Relaxed structures from a DFT study of these cases:
- H2 adsorbed on amorphous HfO2 with 6.7 OH per nm², carrying the product of MoF6 → MoF5* + F* (with one of the surface's O pulled off it and onto the Mo in the product's settled form)
- the reaction MoOF5* + H2 → MoHOF4* + HF on amorphous HfO2 with 6.7 OH per nm², carrying the product of MoF6 → MoF5* + F* (with one of the surface's O pulled off it and onto the Mo in the product's settled form)
- the reaction MoOF5* + H2 → MoHF5(OH)* on amorphous HfO2 with 6.7 OH per nm², carrying the product of MoF6 → MoF5* + F* (with one of the surface's O pulled off it and onto the Mo in the product's settled form)

They can include metastable forms and reference structures, such as a clean host or a free molecule. Learned potentials proposed many of the starting structures, and made any amorphous part.

A slab (F6H14Hf28MoO63), relaxed in r2SCAN+rVV10 with the first 49 atoms held:
112
Lattice="11.0452 0 0 -0.3012 10.8186 0 0 0 30" pbc="T T F"
H 3.936 6.808 6
O 4.146 7.474 6.655
H 0.503 1.544 7.021
H 2.618 3.776 7.006
O 1.034 0.885 7.479
O 1.971 3.436 7.627
H 6.892 8.544 7.691
O 1.544 9.102 7.87
O 9.528 8.735 8.066
Hf 3.057 7.979 8.209
H 4.377 10.627 8.22
O 2.018 6.307 8.3
O 4.565 9.685 8.312
O 6.901 8.256 8.61
Hf -0.088 9.996 8.558
O 10.165 4.413 8.75
Hf 2.333 1.742 8.914
O 4.261 1.958 8.916
Hf 1.026 4.792 8.981
H 6.879 6.044 8.958
O 9.872 0.572 9.287
O 6.962 5.309 9.578
O 7.57 2.533 9.751
Hf 8.725 8.243 9.782
O 1.72 0.124 9.932
Hf 5.617 9.168 10.042
O 1.548 3.061 10.13
Hf 8.717 4.309 10.109
O 3.958 7.954 10.117
Hf 5.618 2.347 10.356
O 9.403 6.454 10.39
O 10.53 9.066 10.431
O 5.564 0.263 10.567
Hf 8.797 1.012 10.78
O 7.66 9.826 10.836
O 0.983 5.385 10.872
O 5.046 4.194 10.951
O 6.887 7.56 10.973
O 9.74 2.813 11.216
Hf 6.206 5.764 11.69
O 1.466 8.172 11.661
Hf 0.732 10.249 11.7
Hf -0.152 6.857 11.828
Hf 0.517 3.438 11.92
O 7.726 4.499 11.956
O 4.279 2.08 12.061
O 6.846 1.814 12.203
Hf 3.387 7.977 12.179
O 5.192 9.052 12.168
O 9.977 0.166 12.243
O 0.994 1.488 12.338
O 4.178 6.122 12.337
Hf 5.175 0.3 12.643
O 10.318 5.044 12.631
O 2.794 10.188 12.554
Hf 4.032 3.97 12.802
O 9.398 8.105 12.823
Hf 7.385 8.728 12.756
O 2.075 3.972 13.162
O 6.745 6.907 13.449
O 6.716 10.476 13.531
Hf 7.486 3.142 13.575
O 5.797 4.307 13.593
O 0.453 9.896 13.726
O 0.391 6.871 13.939
Hf 10.788 1.056 13.977
O 8.859 1.742 14.23
O -0.055 3.143 14.216
O 3.025 8.119 14.242
O 4.468 0.097 14.536
O 8.247 4.813 14.637
Hf 10.251 5.122 14.637
Hf 10.168 8.593 14.768
Hf 2.258 10.1 14.754
O 3.885 2.831 14.926
H 5.807 4.92 14.858
O 7.898 8.733 14.918
O 1.575 1.22 15.036
O 6.535 1.904 15.04
Hf 1.87 3.312 15.118
O 3.287 5.269 15.068
Hf 7.914 0.214 15.214
Hf 7.477 6.657 15.288
O 9.615 10.51 15.347
Hf 1.932 6.82 15.371
O 9.487 6.826 15.648
O 0.847 5.039 15.802
O 5.911 5.38 15.792
O 1.003 8.632 15.866
Hf 4.844 1.463 15.98
F 6.084 10.691 16.603
O 3.374 0.015 16.699
F 9.55 3.963 16.653
Hf 4.236 4.84 16.811
F 8.505 1.421 17.044
O 2.599 3.47 17.154
O 2.956 6.531 17.214
O 6.673 7.48 17.152
H 6.472 8.418 17.256
H 2.711 0.199 17.372
O 5.209 3.007 17.417
O 10.975 2.05 17.549
H 6.133 3.122 17.72
H 6.032 6.892 17.719
H 1.9 3.748 17.756
H 3.034 7.037 18.026
Mo 9.533 2.716 18.103
F 7.719 3.473 18.319
O 5.173 5.83 18.376
H 5.804 5.309 18.885
F 10.218 4.03 19.19
F 9.228 1.648 19.566

A slab (F6H16Hf28MoO63), relaxed in r2SCAN+rVV10 with the first 49 atoms held:
114
Lattice="11.0452 0 0 -0.3012 10.8186 0 0 0 30" pbc="T T F"
H 3.936 6.808 6
O 4.146 7.474 6.655
H 0.503 1.544 7.021
H 2.618 3.776 7.006
O 1.034 0.885 7.479
O 1.971 3.436 7.627
H 6.892 8.544 7.691
O 1.544 9.102 7.87
O 9.528 8.735 8.066
Hf 3.057 7.979 8.209
H 4.377 10.627 8.22
O 2.018 6.307 8.3
O 4.565 9.685 8.312
O 6.901 8.256 8.61
Hf -0.088 9.996 8.558
O 10.165 4.413 8.75
Hf 2.333 1.742 8.914
O 4.261 1.958 8.916
Hf 1.026 4.792 8.981
H 6.879 6.044 8.958
O 9.872 0.572 9.287
O 6.962 5.309 9.578
O 7.57 2.533 9.751
Hf 8.725 8.243 9.782
O 1.72 0.124 9.932
Hf 5.617 9.168 10.042
O 1.548 3.061 10.13
Hf 8.717 4.309 10.109
O 3.958 7.954 10.117
Hf 5.618 2.347 10.356
O 9.403 6.454 10.39
O 10.53 9.066 10.431
O 5.564 0.263 10.567
Hf 8.797 1.012 10.78
O 7.66 9.826 10.836
O 0.983 5.385 10.872
O 5.046 4.194 10.951
O 6.887 7.56 10.973
O 9.74 2.813 11.216
Hf 6.206 5.764 11.69
O 1.466 8.172 11.661
Hf 0.732 10.249 11.7
Hf -0.152 6.857 11.828
Hf 0.517 3.438 11.92
O 7.726 4.499 11.956
O 4.279 2.08 12.061
O 6.846 1.814 12.203
Hf 3.387 7.977 12.179
O 5.192 9.052 12.168
O 9.977 0.167 12.243
O 0.995 1.488 12.339
O 4.179 6.122 12.336
Hf 5.174 0.3 12.642
O 10.316 5.045 12.63
O 2.794 10.188 12.553
Hf 4.033 3.97 12.8
O 9.398 8.106 12.824
Hf 7.385 8.727 12.756
O 2.076 3.976 13.158
O 6.748 6.905 13.449
O 6.716 10.475 13.53
Hf 7.485 3.142 13.576
O 5.798 4.308 13.593
O 0.453 9.897 13.727
O 0.389 6.871 13.939
Hf 10.786 1.057 13.977
O 8.858 1.742 14.232
O -0.054 3.143 14.209
O 3.023 8.12 14.243
O 4.465 0.099 14.533
O 8.247 4.809 14.647
Hf 10.25 5.121 14.635
Hf 10.166 8.593 14.768
Hf 2.257 10.099 14.756
O 3.883 2.83 14.92
H 5.804 4.923 14.861
O 7.897 8.732 14.918
O 1.57 1.223 15.043
O 6.532 1.903 15.039
Hf 1.871 3.314 15.113
O 3.286 5.269 15.07
Hf 7.912 0.213 15.213
Hf 7.476 6.657 15.29
O 9.613 10.51 15.348
Hf 1.93 6.82 15.371
O 9.486 6.825 15.649
O 0.847 5.039 15.799
O 5.907 5.384 15.794
O 1.001 8.632 15.867
Hf 4.841 1.463 15.978
F 9.582 3.917 16.645
F 6.086 10.691 16.604
O 3.378 0.011 16.696
Hf 4.233 4.841 16.813
F 8.492 1.423 17.046
O 2.598 3.465 17.148
O 2.951 6.53 17.217
O 6.675 7.482 17.155
H 6.489 8.422 17.272
H 2.73 0.19 17.385
O 5.204 3.007 17.417
O 10.953 2.002 17.645
H 6.13 3.129 17.711
H 6.033 6.897 17.721
H 1.903 3.72 17.765
H 3.03 7.037 18.028
Mo 9.506 2.71 18.124
F 7.699 3.506 18.29
O 5.17 5.829 18.378
H 5.806 5.307 18.879
F 10.176 4.035 19.206
H 1.837 1.012 19.35
H 2.552 1.126 19.517
F 9.122 1.667 19.587

A slab (F6H16Hf28MoO63), relaxed in r2SCAN+rVV10 with the first 49 atoms held:
114
Lattice="11.0452 0 0 -0.3012 10.8186 0 0 0 30" pbc="T T F"
H 3.936 6.808 6
O 4.146 7.474 6.655
H 0.503 1.544 7.021
H 2.618 3.776 7.006
O 1.034 0.885 7.479
O 1.971 3.436 7.627
H 6.892 8.544 7.691
O 1.544 9.102 7.87
O 9.528 8.735 8.066
Hf 3.057 7.979 8.209
H 4.377 10.627 8.22
O 2.018 6.307 8.3
O 4.565 9.685 8.312
O 6.901 8.256 8.61
Hf -0.088 9.996 8.558
O 10.165 4.413 8.75
Hf 2.333 1.742 8.914
O 4.261 1.958 8.916
Hf 1.026 4.792 8.981
H 6.879 6.044 8.958
O 9.872 0.572 9.287
O 6.962 5.309 9.578
O 7.57 2.533 9.751
Hf 8.725 8.243 9.782
O 1.72 0.124 9.932
Hf 5.617 9.168 10.042
O 1.548 3.061 10.13
Hf 8.717 4.309 10.109
O 3.958 7.954 10.117
Hf 5.618 2.347 10.356
O 9.403 6.454 10.39
O 10.53 9.066 10.431
O 5.564 0.263 10.567
Hf 8.797 1.012 10.78
O 7.66 9.826 10.836
O 0.983 5.385 10.872
O 5.046 4.194 10.951
O 6.887 7.56 10.973
O 9.74 2.813 11.216
Hf 6.206 5.764 11.69
O 1.466 8.172 11.661
Hf 0.732 10.249 11.7
Hf -0.152 6.857 11.828
Hf 0.517 3.438 11.92
O 7.726 4.499 11.956
O 4.279 2.08 12.061
O 6.846 1.814 12.203
Hf 3.387 7.977 12.179
O 5.192 9.052 12.168
O 9.978 0.167 12.242
O 0.997 1.488 12.34
O 4.18 6.123 12.337
Hf 5.174 0.3 12.643
O 10.314 5.046 12.63
O 2.793 10.188 12.554
Hf 4.034 3.968 12.801
O 9.398 8.107 12.823
Hf 7.386 8.727 12.756
O 2.076 3.98 13.156
O 6.75 6.904 13.449
O 6.717 10.476 13.528
Hf 7.485 3.143 13.576
O 5.798 4.309 13.594
O 0.453 9.898 13.727
O 0.389 6.871 13.938
Hf 10.786 1.057 13.977
O 8.859 1.743 14.232
O -0.053 3.144 14.206
O 3.022 8.12 14.243
O 4.465 0.096 14.534
Hf 10.25 5.12 14.634
O 8.248 4.806 14.653
Hf 10.166 8.593 14.768
Hf 2.256 10.099 14.754
O 3.881 2.825 14.913
H 5.801 4.929 14.861
O 7.898 8.732 14.918
O 1.565 1.225 15.047
O 6.533 1.903 15.038
Hf 1.872 3.316 15.111
O 3.284 5.268 15.072
Hf 7.912 0.212 15.212
Hf 7.476 6.658 15.291
O 9.613 10.51 15.346
Hf 1.929 6.821 15.371
O 9.487 6.825 15.649
O 0.844 5.039 15.8
O 5.902 5.392 15.793
O 1.001 8.633 15.866
Hf 4.842 1.465 15.977
F 9.593 3.882 16.644
F 6.081 10.683 16.591
O 3.37 0.019 16.699
Hf 4.231 4.847 16.817
F 8.494 1.409 17.05
O 2.592 3.471 17.149
O 2.947 6.535 17.219
O 6.683 7.482 17.16
H 6.503 8.422 17.282
H 2.7 0.215 17.363
O 5.198 3.014 17.407
O 10.952 1.977 17.706
H 6.122 3.13 17.714
H 1.891 3.75 17.749
H 6.039 6.899 17.725
H 3.025 7.046 18.027
Mo 9.497 2.698 18.138
F 7.685 3.497 18.282
O 5.169 5.834 18.381
H 5.801 5.31 18.887
F 10.15 4.035 19.214
H 5.797 0.484 19.524
H 6.456 0.828 19.532
F 9.074 1.666 19.6

A slab (F6H14Hf28MoO63), relaxed in r2SCAN+rVV10 with the first 49 atoms held:
112
Lattice="11.0452 0 0 -0.3012 10.8186 0 0 0 30" pbc="T T F"
H 3.936 6.808 6
O 4.146 7.474 6.655
H 0.503 1.544 7.021
H 2.618 3.776 7.006
O 1.034 0.885 7.479
O 1.971 3.436 7.627
H 6.892 8.544 7.691
O 1.544 9.102 7.87
O 9.528 8.735 8.066
Hf 3.057 7.979 8.209
H 4.377 10.627 8.22
O 2.018 6.307 8.3
O 4.565 9.685 8.312
O 6.901 8.256 8.61
Hf -0.088 9.996 8.558
O 10.165 4.413 8.75
Hf 2.333 1.742 8.914
O 4.261 1.958 8.916
Hf 1.026 4.792 8.981
H 6.879 6.044 8.958
O 9.872 0.572 9.287
O 6.962 5.309 9.578
O 7.57 2.533 9.751
Hf 8.725 8.243 9.782
O 1.72 0.124 9.932
Hf 5.617 9.168 10.042
O 1.548 3.061 10.13
Hf 8.717 4.309 10.109
O 3.958 7.954 10.117
Hf 5.618 2.347 10.356
O 9.403 6.454 10.39
O 10.53 9.066 10.431
O 5.564 0.263 10.567
Hf 8.797 1.012 10.78
O 7.66 9.826 10.836
O 0.983 5.385 10.872
O 5.046 4.194 10.951
O 6.887 7.56 10.973
O 9.74 2.813 11.216
Hf 6.206 5.764 11.69
O 1.466 8.172 11.661
Hf 0.732 10.249 11.7
Hf -0.152 6.857 11.828
Hf 0.517 3.438 11.92
O 7.726 4.499 11.956
O 4.279 2.08 12.061
O 6.846 1.814 12.203
Hf 3.387 7.977 12.179
O 5.192 9.052 12.168
O 9.971 0.175 12.239
O 0.996 1.494 12.347
O 4.18 6.122 12.34
O 2.767 10.166 12.541
O 10.29 5.042 12.588
Hf 5.229 0.301 12.654
Hf 4.029 3.96 12.798
O 9.397 8.1 12.84
Hf 7.376 8.732 12.787
O 2.065 3.994 13.155
O 6.749 6.886 13.471
Hf 7.475 3.137 13.585
O 5.797 4.307 13.586
O 6.702 10.445 13.596
O 0.428 9.898 13.721
Hf 10.761 1.067 13.969
O 0.34 6.862 13.95
O -0.08 3.169 14.192
O 2.994 8.117 14.241
O 8.847 1.763 14.255
O 4.389 0.146 14.483
Hf 10.258 5.112 14.568
O 8.285 4.803 14.748
Hf 2.233 10.09 14.728
Hf 10.156 8.625 14.777
O 3.858 2.838 14.909
H 5.783 4.866 14.869
O 6.488 1.918 15.022
O 7.959 8.667 14.957
O 1.522 1.246 15.064
Hf 1.864 3.318 15.107
O 3.256 5.277 15.076
Hf 7.395 6.666 15.348
O 9.629 10.521 15.322
Hf 7.945 0.275 15.353
Hf 1.914 6.818 15.374
O 0.8 5.019 15.791
O 5.889 5.306 15.809
O 9.543 6.796 15.834
O 0.976 8.636 15.855
Hf 4.81 1.443 15.955
F 5.872 10.556 16.445
O 5.864 7.834 16.487
H 5.797 8.805 16.567
O 3.04 10.798 16.669
Hf 4.204 4.857 16.833
F 8.23 1.143 17.082
O 2.558 3.472 17.156
O 2.895 6.538 17.195
H 5.497 7.378 17.282
H 2.689 0.111 17.363
O 5.169 2.988 17.429
F 7.728 6.335 17.538
H 6.113 3.054 17.627
H 1.86 3.798 17.736
F 9.81 4.846 17.66
F 9.335 8.484 17.744
Mo 9.62 6.661 17.997
H 2.93 7.013 18.027
F 0.392 6.877 18.098
O 5.004 5.932 18.355
H 5.825 5.655 18.772
O 9.216 6.596 19.61

A slab (F5H15Hf28MoO63), relaxed in r2SCAN+rVV10 with the first 49 atoms held:
112
Lattice="11.0452 0 0 -0.3012 10.8186 0 0 0 30" pbc="T T F"
H 3.936 6.808 6
O 4.146 7.474 6.655
H 0.503 1.544 7.021
H 2.618 3.776 7.006
O 1.034 0.885 7.479
O 1.971 3.436 7.627
H 6.892 8.544 7.691
O 1.544 9.102 7.87
O 9.528 8.735 8.066
Hf 3.057 7.979 8.209
H 4.377 10.627 8.22
O 2.018 6.307 8.3
O 4.565 9.685 8.312
O 6.901 8.256 8.61
Hf -0.088 9.996 8.558
O 10.165 4.413 8.75
Hf 2.333 1.742 8.914
O 4.261 1.958 8.916
Hf 1.026 4.792 8.981
H 6.879 6.044 8.958
O 9.872 0.572 9.287
O 6.962 5.309 9.578
O 7.57 2.533 9.751
Hf 8.725 8.243 9.782
O 1.72 0.124 9.932
Hf 5.617 9.168 10.042
O 1.548 3.061 10.13
Hf 8.717 4.309 10.109
O 3.958 7.954 10.117
Hf 5.618 2.347 10.356
O 9.403 6.454 10.39
O 10.53 9.066 10.431
O 5.564 0.263 10.567
Hf 8.797 1.012 10.78
O 7.66 9.826 10.836
O 0.983 5.385 10.872
O 5.046 4.194 10.951
O 6.887 7.56 10.973
O 9.74 2.813 11.216
Hf 6.206 5.764 11.69
O 1.466 8.172 11.661
Hf 0.732 10.249 11.7
Hf -0.152 6.857 11.828
Hf 0.517 3.438 11.92
O 7.726 4.499 11.956
O 4.279 2.08 12.061
O 6.846 1.814 12.203
Hf 3.387 7.977 12.179
O 5.192 9.052 12.168
O 9.982 0.182 12.249
O 1.009 1.492 12.346
O 4.185 6.129 12.338
Hf 5.159 0.295 12.629
O 10.301 5.05 12.622
O 2.799 10.202 12.561
Hf 4.03 3.968 12.786
O 9.403 8.129 12.798
Hf 7.382 8.673 12.764
O 2.074 4.011 13.14
O 6.786 6.862 13.484
O 6.72 10.461 13.487
Hf 7.486 3.163 13.578
O 5.79 4.291 13.583
O 0.456 9.926 13.729
O 0.392 6.895 13.91
Hf 10.789 1.074 13.984
O -0.049 3.153 14.178
O 3.025 8.138 14.239
O 8.852 1.748 14.255
O 4.502 0.081 14.551
Hf 10.23 5.13 14.623
O 8.243 4.777 14.701
Hf 10.157 8.616 14.742
Hf 2.258 10.103 14.759
O 3.861 2.814 14.855
H 5.74 4.953 14.855
O 7.91 8.743 14.905
Hf 7.894 0.173 15.137
O 1.554 1.243 15.082
O 6.549 1.894 15.085
Hf 1.865 3.35 15.09
O 3.263 5.283 15.081
Hf 7.476 6.657 15.419
Hf 1.906 6.841 15.351
O 9.598 10.537 15.371
O 9.514 6.857 15.585
O 0.841 5.06 15.759
O 5.836 5.392 15.781
O 1.004 8.666 15.85
Hf 4.811 1.505 15.944
O 3.407 0.021 16.703
F 9.802 3.861 16.66
F 6.25 10.727 16.686
Hf 4.192 4.93 16.85
O 6.277 7.791 16.885
H 6.124 8.743 16.963
O 2.565 3.505 17.142
H 7.731 3.36 17.22
O 2.836 6.565 17.224
H 2.763 0.186 17.399
O 5.146 3.058 17.408
F 7.936 5.751 17.363
H 6.098 3.188 17.562
H 5.768 7.247 17.566
H 1.849 3.856 17.687
H 2.924 7.091 18.022
Mo 8.83 4.113 18.308
O 5.051 6.003 18.364
F 10.174 5.362 18.655
H 5.795 5.606 18.832
O 9.323 2.67 18.981
F 7.397 4.414 19.45

A slab (F5H15Hf28MoO63), relaxed in r2SCAN+rVV10 with the first 49 atoms held:
112
Lattice="11.0452 0 0 -0.3012 10.8186 0 0 0 30" pbc="T T F"
H 3.936 6.808 6
O 4.146 7.474 6.655
H 0.503 1.544 7.021
H 2.618 3.776 7.006
O 1.034 0.885 7.479
O 1.971 3.436 7.627
H 6.892 8.544 7.691
O 1.544 9.102 7.87
O 9.528 8.735 8.066
Hf 3.057 7.979 8.209
H 4.377 10.627 8.22
O 2.018 6.307 8.3
O 4.565 9.685 8.312
O 6.901 8.256 8.61
Hf -0.088 9.996 8.558
O 10.165 4.413 8.75
Hf 2.333 1.742 8.914
O 4.261 1.958 8.916
Hf 1.026 4.792 8.981
H 6.879 6.044 8.958
O 9.872 0.572 9.287
O 6.962 5.309 9.578
O 7.57 2.533 9.751
Hf 8.725 8.243 9.782
O 1.72 0.124 9.932
Hf 5.617 9.168 10.042
O 1.548 3.061 10.13
Hf 8.717 4.309 10.109
O 3.958 7.954 10.117
Hf 5.618 2.347 10.356
O 9.403 6.454 10.39
O 10.53 9.066 10.431
O 5.564 0.263 10.567
Hf 8.797 1.012 10.78
O 7.66 9.826 10.836
O 0.983 5.385 10.872
O 5.046 4.194 10.951
O 6.887 7.56 10.973
O 9.74 2.813 11.216
Hf 6.206 5.764 11.69
O 1.466 8.172 11.661
Hf 0.732 10.249 11.7
Hf -0.152 6.857 11.828
Hf 0.517 3.438 11.92
O 7.726 4.499 11.956
O 4.279 2.08 12.061
O 6.846 1.814 12.203
Hf 3.387 7.977 12.179
O 5.192 9.052 12.168
O 9.966 0.169 12.245
O 0.994 1.476 12.333
O 4.182 6.12 12.327
O 2.793 10.184 12.544
Hf 5.173 0.3 12.642
O 10.316 5.048 12.636
Hf 4.032 3.994 12.776
O 9.389 8.111 12.816
Hf 7.38 8.722 12.764
O 2.094 3.924 13.152
O 6.751 6.889 13.461
O 6.704 10.468 13.542
Hf 7.483 3.127 13.572
O 5.789 4.271 13.589
O 0.447 9.899 13.725
O 0.381 6.896 13.929
Hf 10.784 1.058 13.973
O 8.853 1.731 14.243
O -0.045 3.139 14.167
O 3.043 8.135 14.234
O 4.429 0.134 14.525
O 8.235 4.783 14.673
Hf 10.242 5.106 14.652
Hf 10.161 8.578 14.761
Hf 2.241 10.093 14.752
H 5.798 4.895 14.859
O 7.894 8.725 14.923
O 6.522 1.876 15.046
O 3.295 5.265 15.008
O 1.56 1.226 15.065
O 3.899 2.874 15.13
Hf 1.864 3.319 15.124
Hf 7.925 0.191 15.229
Hf 7.455 6.642 15.316
Hf 1.947 6.825 15.348
O 9.619 10.502 15.35
O 9.47 6.815 15.645
O 0.879 5.077 15.735
O 5.896 5.339 15.79
O 1.007 8.631 15.857
Hf 4.861 1.398 16.019
H 7.967 3.439 16.306
F 9.903 3.854 16.551
F 6.069 10.621 16.599
O 3.083 10.76 16.704
Hf 4.197 4.765 16.77
O 8.45 1.446 17.11
O 6.542 7.512 17.1
O 2.441 3.553 17.192
O 2.954 6.489 17.179
H 6.312 8.447 17.18
H 2.749 0.067 17.415
O 5.111 2.904 17.516
H 1.72 3.99 17.662
H 5.912 6.908 17.657
Mo 8.555 3.019 17.792
F 7.822 4.779 18.008
H 3.073 6.968 18.002
H 5.595 2.87 18.35
O 5.116 5.768 18.335
F 10.172 3.023 18.714
H 5.878 5.323 18.725
F 7.343 2.647 19.192

A slab (F6H14Hf28MoO63), relaxed in r2SCAN+rVV10 with the first 49 atoms held:
112
Lattice="11.0452 0 0 -0.3012 10.8186 0 0 0 32.5" pbc="T T F"
H 3.936 6.808 6
O 4.146 7.474 6.655
H 0.503 1.544 7.021
H 2.618 3.776 7.006
O 1.034 0.885 7.479
O 1.971 3.436 7.627
H 6.892 8.544 7.691
O 1.544 9.102 7.87
O 9.528 8.735 8.066
Hf 3.057 7.979 8.209
H 4.377 10.627 8.22
O 2.018 6.307 8.3
O 4.565 9.685 8.312
O 6.901 8.256 8.61
Hf -0.088 9.996 8.558
O 10.165 4.413 8.75
Hf 2.333 1.742 8.914
O 4.261 1.958 8.916
Hf 1.026 4.792 8.981
H 6.879 6.044 8.958
O 9.872 0.572 9.287
O 6.962 5.309 9.578
O 7.57 2.533 9.751
Hf 8.725 8.243 9.782
O 1.72 0.124 9.932
Hf 5.617 9.168 10.042
O 1.548 3.061 10.13
Hf 8.717 4.309 10.109
O 3.958 7.954 10.117
Hf 5.618 2.347 10.356
O 9.403 6.454 10.39
O 10.53 9.066 10.431
O 5.564 0.263 10.567
Hf 8.797 1.012 10.78
O 7.66 9.826 10.836
O 0.983 5.385 10.872
O 5.046 4.194 10.951
O 6.887 7.56 10.973
O 9.74 2.813 11.216
Hf 6.206 5.764 11.69
O 1.466 8.172 11.661
Hf 0.732 10.249 11.7
Hf -0.152 6.857 11.828
Hf 0.517 3.438 11.92
O 7.726 4.499 11.956
O 4.279 2.08 12.061
O 6.846 1.814 12.203
Hf 3.387 7.977 12.179
O 5.192 9.052 12.168
O 9.977 0.166 12.243
O 0.994 1.488 12.338
O 4.178 6.122 12.336
Hf 5.175 0.3 12.643
O 10.318 5.044 12.631
O 2.794 10.189 12.555
Hf 4.032 3.969 12.802
O 9.398 8.105 12.823
Hf 7.385 8.728 12.756
O 2.074 3.973 13.162
O 6.745 6.907 13.449
O 6.716 10.477 13.531
Hf 7.486 3.142 13.574
O 5.797 4.307 13.593
O 0.453 9.896 13.726
O 0.39 6.871 13.939
Hf 10.788 1.056 13.978
O 8.859 1.742 14.229
O -0.054 3.143 14.217
O 3.025 8.119 14.242
O 4.468 0.097 14.535
O 8.247 4.813 14.637
Hf 10.251 5.123 14.637
Hf 10.167 8.593 14.768
Hf 2.258 10.1 14.753
O 3.885 2.83 14.924
H 5.807 4.92 14.859
O 7.898 8.733 14.917
O 1.576 1.22 15.036
O 6.535 1.904 15.04
Hf 1.87 3.312 15.119
O 3.287 5.268 15.07
Hf 7.914 0.214 15.214
Hf 7.476 6.657 15.287
O 9.615 10.51 15.347
Hf 1.932 6.821 15.371
O 9.486 6.827 15.648
O 0.847 5.039 15.803
O 5.91 5.381 15.793
O 1.003 8.633 15.866
Hf 4.844 1.464 15.979
F 6.086 10.691 16.603
O 3.375 0.014 16.698
F 9.549 3.967 16.654
Hf 4.236 4.842 16.813
F 8.505 1.424 17.043
O 2.601 3.469 17.154
O 2.955 6.532 17.215
O 6.671 7.484 17.15
H 6.467 8.421 17.251
H 2.713 0.197 17.373
O 5.21 3.008 17.416
O 10.976 2.054 17.546
H 6.134 3.123 17.718
H 6.031 6.897 17.718
H 1.901 3.743 17.758
H 3.033 7.039 18.027
Mo 9.534 2.718 18.102
F 7.72 3.476 18.319
O 5.171 5.831 18.378
H 5.803 5.311 18.887
F 10.219 4.031 19.191
F 9.23 1.649 19.565

A slab (F6H16Hf28MoO63), relaxed in r2SCAN+rVV10 with the first 49 atoms held:
114
Lattice="11.0452 0 0 -0.3012 10.8186 0 0 0 32.5" pbc="T T F"
H 3.936 6.808 6
O 4.146 7.474 6.655
H 0.503 1.544 7.021
H 2.618 3.776 7.006
O 1.034 0.885 7.479
O 1.971 3.436 7.627
H 6.892 8.544 7.691
O 1.544 9.102 7.87
O 9.528 8.735 8.066
Hf 3.057 7.979 8.209
H 4.377 10.627 8.22
O 2.018 6.307 8.3
O 4.565 9.685 8.312
O 6.901 8.256 8.61
Hf -0.088 9.996 8.558
O 10.165 4.413 8.75
Hf 2.333 1.742 8.914
O 4.261 1.958 8.916
Hf 1.026 4.792 8.981
H 6.879 6.044 8.958
O 9.872 0.572 9.287
O 6.962 5.309 9.578
O 7.57 2.533 9.751
Hf 8.725 8.243 9.782
O 1.72 0.124 9.932
Hf 5.617 9.168 10.042
O 1.548 3.061 10.13
Hf 8.717 4.309 10.109
O 3.958 7.954 10.117
Hf 5.618 2.347 10.356
O 9.403 6.454 10.39
O 10.53 9.066 10.431
O 5.564 0.263 10.567
Hf 8.797 1.012 10.78
O 7.66 9.826 10.836
O 0.983 5.385 10.872
O 5.046 4.194 10.951
O 6.887 7.56 10.973
O 9.74 2.813 11.216
Hf 6.206 5.764 11.69
O 1.466 8.172 11.661
Hf 0.732 10.249 11.7
Hf -0.152 6.857 11.828
Hf 0.517 3.438 11.92
O 7.726 4.499 11.956
O 4.279 2.08 12.061
O 6.846 1.814 12.203
Hf 3.387 7.977 12.179
O 5.192 9.052 12.168
O 9.979 0.168 12.241
O 0.998 1.488 12.34
O 4.18 6.124 12.338
Hf 5.175 0.3 12.643
O 10.314 5.046 12.63
O 2.793 10.189 12.555
Hf 4.034 3.967 12.802
O 9.398 8.107 12.823
Hf 7.386 8.727 12.756
O 2.076 3.984 13.155
O 6.75 6.905 13.45
O 6.717 10.476 13.53
Hf 7.485 3.144 13.575
O 5.798 4.312 13.594
O 0.452 9.898 13.727
O 0.389 6.872 13.939
Hf 10.786 1.057 13.976
O 8.858 1.744 14.232
O -0.051 3.144 14.204
O 3.022 8.12 14.243
O 4.468 0.092 14.536
Hf 10.25 5.12 14.635
O 8.247 4.808 14.652
Hf 10.165 8.594 14.768
Hf 2.256 10.098 14.754
O 3.88 2.823 14.897
H 5.8 4.928 14.863
O 7.897 8.732 14.919
O 1.565 1.224 15.047
O 6.531 1.904 15.037
Hf 1.872 3.316 15.108
O 3.286 5.268 15.076
Hf 7.911 0.216 15.213
Hf 7.476 6.658 15.291
O 9.612 10.511 15.346
Hf 1.928 6.821 15.371
O 9.487 6.825 15.649
O 0.846 5.038 15.798
O 5.903 5.391 15.796
O 1.001 8.633 15.866
Hf 4.836 1.468 15.972
F 9.6 3.888 16.635
F 6.084 10.695 16.603
O 3.37 0.02 16.697
Hf 4.231 4.852 16.822
F 8.504 1.422 17.048
O 2.604 3.459 17.143
O 2.946 6.537 17.22
O 6.679 7.488 17.156
H 6.488 8.428 17.266
H 2.703 0.212 17.364
O 5.203 3.016 17.404
O 10.96 2.002 17.72
H 6.132 3.14 17.694
H 6.035 6.906 17.723
H 1.905 3.705 17.759
H 3.021 7.05 18.028
Mo 9.497 2.715 18.138
F 7.69 3.525 18.263
O 5.168 5.84 18.383
H 5.805 5.319 18.885
F 10.139 4.061 19.21
F 9.069 1.69 19.601
H -0.093 4.593 24.857
H 10.885 3.878 25.041
